Relaxed structures: P63/mmc C(0001) on Fm-3m CaSe(100)

14 cells of C(0001) on 4 of CaSe(100), with [1-100] along [011]; the film is strained by −1.6% and −2.6% in the plane and +0.0% along its normal. The learned potential PET-MAD placed the film on the substrate, for up to three pairs of terminations. DFT then relaxed up to 6 Å on each side of the interface, with the rest of the substrate held and the rest of the film rigid, and the same atoms of each slab alone.

The interface (C112Ca28Se28), relaxed in r2SCAN+rVV10:
168
Lattice="4.1864 0 0 0 16.7454 0 0 0 46.08" pbc="T T F"
Se 2.094 2.092 6.638
Se 2.094 6.279 6.638
Se 2.094 10.465 6.638
Se 2.094 14.651 6.638
Ca 0.001 -0.001 6.75
Ca 0.001 4.185 6.75
Ca 0.001 8.372 6.75
Ca 0.001 12.558 6.75
Se 4.185 -0.001 9.644
Ca 2.094 2.093 9.603
Se 4.185 4.186 9.644
Ca 2.094 6.279 9.603
Se 4.185 8.372 9.644
Ca 2.094 10.466 9.603
Se 4.185 12.559 9.644
Ca 2.094 14.652 9.603
Ca 0 0 12.582
Se 2.093 2.093 12.582
Ca 0 4.186 12.582
Se 2.093 6.279 12.582
Ca 0 8.373 12.582
Se 2.093 10.466 12.582
Ca 0 12.559 12.582
Se 2.093 14.652 12.582
Se 0 0 15.542
Ca 2.093 2.093 15.542
Se 0 4.186 15.542
Ca 2.093 6.279 15.542
Se 0 8.373 15.542
Ca 2.093 10.466 15.542
Se 0 12.559 15.542
Ca 2.093 14.652 15.542
Ca 0 0 18.502
Se 2.093 2.093 18.502
Ca 0 4.186 18.502
Se 2.093 6.279 18.502
Ca 0 8.373 18.502
Se 2.093 10.466 18.502
Ca 0 12.559 18.502
Se 2.093 14.652 18.502
Se 4.184 4.195 21.447
Ca 2.09 2.091 21.455
Ca 2.091 6.281 21.492
Se 4.184 8.379 21.473
Ca 2.091 10.467 21.51
Se 4.184 12.553 21.477
Ca 2.09 14.65 21.497
Se 4.184 16.734 21.451
Ca 4.182 4.183 24.343
Ca 4.182 0.003 24.352
Se 2.088 2.092 24.375
Ca 4.183 8.369 24.379
Ca 4.181 12.561 24.389
Se 2.089 6.28 24.494
Se 2.088 14.651 24.505
Se 2.089 10.464 24.551
C 0.712 1.055 27.745
C 3.502 1.056 27.743
C 1.412 2.266 27.711
C 2.804 2.269 27.709
C 0.714 3.478 27.765
C 3.502 3.48 27.765
C 1.411 4.68 27.941
C 2.805 4.683 27.942
C 1.41 16.596 27.894
C 2.805 16.596 27.893
C 0.713 15.407 28.142
C 3.505 15.41 28.14
C 0.711 5.863 28.203
C 3.503 5.867 28.204
C 1.413 14.229 28.425
C 2.807 14.23 28.422
C 1.409 7.041 28.491
C 2.803 7.045 28.492
C 0.713 13.046 28.693
C 3.504 13.047 28.691
C 0.711 8.227 28.751
C 3.502 8.229 28.75
C 1.409 9.428 28.924
C 2.803 9.43 28.925
C 1.41 11.849 28.892
C 2.804 11.85 28.891
C 0.711 10.639 28.978
C 3.503 10.641 28.977
C 0.511 0.919 31.235
C 1.904 0.922 31.237
C 2.604 2.129 31.151
C 3.998 2.127 31.151
C 0.511 3.336 31.217
C 1.905 3.337 31.22
C 2.605 4.532 31.416
C 4 4.531 31.415
C 2.603 16.475 31.445
C 3.997 16.473 31.443
C 0.511 5.713 31.679
C 1.907 5.713 31.679
C 0.509 15.294 31.711
C 1.903 15.296 31.71
C 2.605 6.896 31.934
C 3.999 6.896 31.934
C 2.602 14.112 31.959
C 3.996 14.111 31.959
C 0.511 8.091 32.126
C 1.905 8.091 32.126
C 0.509 12.916 32.141
C 1.903 12.917 32.143
C 2.604 9.294 32.239
C 3.999 9.295 32.237
C 2.603 11.713 32.245
C 3.997 11.712 32.245
C 0.511 10.504 32.276
C 1.905 10.503 32.275
C 0.331 0.936 35.41
C 3.124 0.936 35.41
C 1.031 2.132 35.41
C 2.424 2.132 35.41
C 0.331 3.329 35.41
C 3.124 3.328 35.41
C 1.031 4.524 35.41
C 2.424 4.525 35.41
C 0.331 5.721 35.41
C 3.124 5.721 35.41
C 1.031 6.917 35.41
C 2.424 6.917 35.41
C 0.331 8.113 35.41
C 3.124 8.113 35.41
C 1.031 9.309 35.41
C 2.424 9.309 35.41
C 0.331 10.505 35.41
C 3.124 10.505 35.41
C 1.031 11.701 35.41
C 2.424 11.701 35.41
C 0.331 12.897 35.41
C 3.124 12.897 35.41
C 1.031 14.093 35.41
C 2.424 14.093 35.41
C 0.331 15.29 35.41
C 3.124 15.289 35.41
C 1.031 16.485 35.41
C 2.424 16.486 35.41
C 0.294 0.932 38.941
C 1.687 0.932 38.94
C 2.387 2.128 38.941
C 3.78 2.128 38.94
C 0.294 3.324 38.941
C 1.687 3.325 38.94
C 2.387 4.52 38.941
C 3.78 4.521 38.94
C 0.294 5.716 38.941
C 1.687 5.717 38.94
C 2.387 6.913 38.941
C 3.78 6.913 38.94
C 0.294 8.109 38.941
C 1.687 8.109 38.94
C 2.387 9.305 38.941
C 3.78 9.305 38.94
C 0.294 10.501 38.941
C 1.687 10.501 38.94
C 2.387 11.697 38.941
C 3.78 11.697 38.94
C 0.294 12.893 38.941
C 1.687 12.893 38.94
C 2.387 14.089 38.941
C 3.78 14.09 38.94
C 0.294 15.285 38.941
C 1.687 15.286 38.94
C 2.387 16.481 38.941
C 3.78 16.482 38.94
